Relaxed structures from a DFT study of atomic N adsorbed on Si/Ti-terminated Ti5Si3(0001)

They can include metastable forms and reference structures, such as a clean host or a free molecule. Learned potentials proposed many of the starting structures, and made any amorphous part.

A slab (NSi36Ti54, net moment 1.8 μB), relaxed in rev-vdW-DF2 with the first 48 atoms held:
91
Lattice="12.894 0 0 -6.447 11.1665 0 0 0 22.5" pbc="T T F"
Si 6.447 0.807 6
Si 2.525 1.458 6
Si 10.369 1.458 6
Ti 0 1.858 6
Ti 4.838 2.793 6
Ti 8.056 2.793 6
Si 0 4.529 6
Si 3.922 5.18 6
Si 8.972 5.18 6
Ti 6.447 5.58 6
Ti -1.609 6.515 6
Ti 1.609 6.515 6
Si 6.447 8.251 6
Si -2.525 8.902 6
Si 2.525 8.902 6
Ti 0 9.303 6
Ti -4.838 10.237 6
Ti 4.838 10.237 6
Ti 4.298 0 7.276
Ti 8.596 0 7.276
Ti -2.149 3.722 7.276
Ti 2.149 3.722 7.276
Ti -4.298 7.444 7.276
Ti 4.298 7.444 7.276
Ti 1.609 0.929 8.552
Ti 11.285 0.929 8.552
Ti 6.447 1.864 8.552
Si 3.922 2.264 8.552
Si 8.972 2.264 8.552
Si 0 2.915 8.552
Ti 4.838 4.651 8.552
Ti 8.056 4.651 8.552
Ti 0 5.586 8.552
Si -2.525 5.987 8.552
Si 2.525 5.987 8.552
Si 6.447 6.637 8.552
Ti -1.609 8.373 8.552
Ti 1.609 8.373 8.552
Ti 6.447 9.308 8.552
Si -3.922 9.709 8.552
Si 3.922 9.709 8.552
Si 0 10.36 8.552
Ti 4.298 0 9.829
Ti 8.596 0 9.829
Ti -2.149 3.722 9.829
Ti 2.149 3.722 9.829
Ti -4.298 7.444 9.829
Ti 4.298 7.444 9.829
Ti -1.579 6.533 11.029
Ti 1.58 6.532 11.029
Ti 0 9.268 11.029
Si 6.447 0.757 11.134
Si 2.539 1.466 11.062
Si 10.354 1.466 11.062
Ti 0 1.82 11.079
Ti 4.86 2.806 11.088
Ti 8.034 2.806 11.087
Si 0 4.491 11.14
Si 3.879 5.205 11.134
Si 9.015 5.205 11.134
Ti 6.447 5.554 11.088
Si 6.447 8.235 11.062
Si -2.558 8.921 11.141
Si 2.558 8.921 11.14
Ti -4.871 10.257 11.078
Ti 4.87 10.257 11.079
Ti 8.665 0.05 12.533
Ti 4.229 0.051 12.534
Ti 2.158 3.637 12.534
Ti 10.736 3.637 12.533
Ti 4.376 7.479 12.534
Ti 8.517 7.478 12.534
Ti 1.629 0.94 13.468
Ti 11.268 0.939 13.466
Ti 6.448 1.907 13.482
Ti 4.874 4.63 13.484
Ti 8.02 4.629 13.482
Ti -0.002 5.725 13.535
Si -2.611 5.936 13.478
Si 2.613 5.936 13.477
Ti -1.489 8.304 13.534
Ti 1.488 8.306 13.535
Ti 6.447 9.286 13.468
Si 0 10.459 13.478
Si 0 2.874 13.679
Si -3.957 9.729 13.677
Si 3.958 9.73 13.679
Si 3.966 2.29 13.753
Si 8.929 2.289 13.752
Si 6.447 6.587 13.753
N 0.002 7.442 14.345

A slab (NSi36Ti54, net moment 2.3 μB), relaxed in rev-vdW-DF2 with the first 48 atoms held:
91
Lattice="12.894 0 0 -6.447 11.1665 0 0 0 22.5" pbc="T T F"
Si 6.447 0.807 6
Si 2.525 1.458 6
Si 10.369 1.458 6
Ti 0 1.858 6
Ti 4.838 2.793 6
Ti 8.056 2.793 6
Si 0 4.529 6
Si 3.922 5.18 6
Si 8.972 5.18 6
Ti 6.447 5.58 6
Ti -1.609 6.515 6
Ti 1.609 6.515 6
Si 6.447 8.251 6
Si -2.525 8.902 6
Si 2.525 8.902 6
Ti 0 9.303 6
Ti -4.838 10.237 6
Ti 4.838 10.237 6
Ti 4.298 0 7.276
Ti 8.596 0 7.276
Ti -2.149 3.722 7.276
Ti 2.149 3.722 7.276
Ti -4.298 7.444 7.276
Ti 4.298 7.444 7.276
Ti 1.609 0.929 8.552
Ti 11.285 0.929 8.552
Ti 6.447 1.864 8.552
Si 3.922 2.264 8.552
Si 8.972 2.264 8.552
Si 0 2.915 8.552
Ti 4.838 4.651 8.552
Ti 8.056 4.651 8.552
Ti 0 5.586 8.552
Si -2.525 5.987 8.552
Si 2.525 5.987 8.552
Si 6.447 6.637 8.552
Ti -1.609 8.373 8.552
Ti 1.609 8.373 8.552
Ti 6.447 9.308 8.552
Si -3.922 9.709 8.552
Si 3.922 9.709 8.552
Si 0 10.36 8.552
Ti 4.298 0 9.829
Ti 8.596 0 9.829
Ti -2.149 3.722 9.829
Ti 2.149 3.722 9.829
Ti -4.298 7.444 9.829
Ti 4.298 7.444 9.829
Ti 0 1.823 11.029
Ti -4.867 10.255 11.029
Ti 4.868 10.255 11.029
Si 6.447 0.79 11.062
Si 2.558 1.477 11.141
Si 10.335 1.477 11.142
Ti 4.87 2.812 11.078
Ti 8.022 2.812 11.078
Si 0 4.479 11.134
Si 3.907 5.188 11.062
Si 8.986 5.188 11.061
Ti 6.447 5.542 11.078
Ti -1.587 6.528 11.088
Ti 1.587 6.528 11.087
Si 6.447 8.213 11.141
Si -2.569 8.927 11.134
Si 2.568 8.927 11.133
Ti 0 9.276 11.088
Ti 4.378 0.035 12.534
Ti 8.517 0.033 12.534
Ti 2.218 3.773 12.533
Ti 10.676 3.775 12.534
Ti 4.288 7.359 12.533
Ti 8.606 7.358 12.534
Ti 1.488 0.861 13.535
Ti 11.405 0.86 13.534
Ti 6.447 1.842 13.467
Si 0.001 3.015 13.478
Ti 4.822 4.661 13.466
Ti 8.076 4.662 13.467
Ti 0.001 5.628 13.482
Ti -1.574 8.353 13.484
Ti 1.574 8.352 13.482
Ti 6.446 9.447 13.534
Si -3.833 9.658 13.476
Si 3.836 9.659 13.479
Si 3.958 2.285 13.679
Si 8.938 2.284 13.676
Si 6.447 6.596 13.678
Si -2.481 6.012 13.755
Si 2.482 6.011 13.752
Si 0 10.309 13.754
N -6.443 11.164 14.344
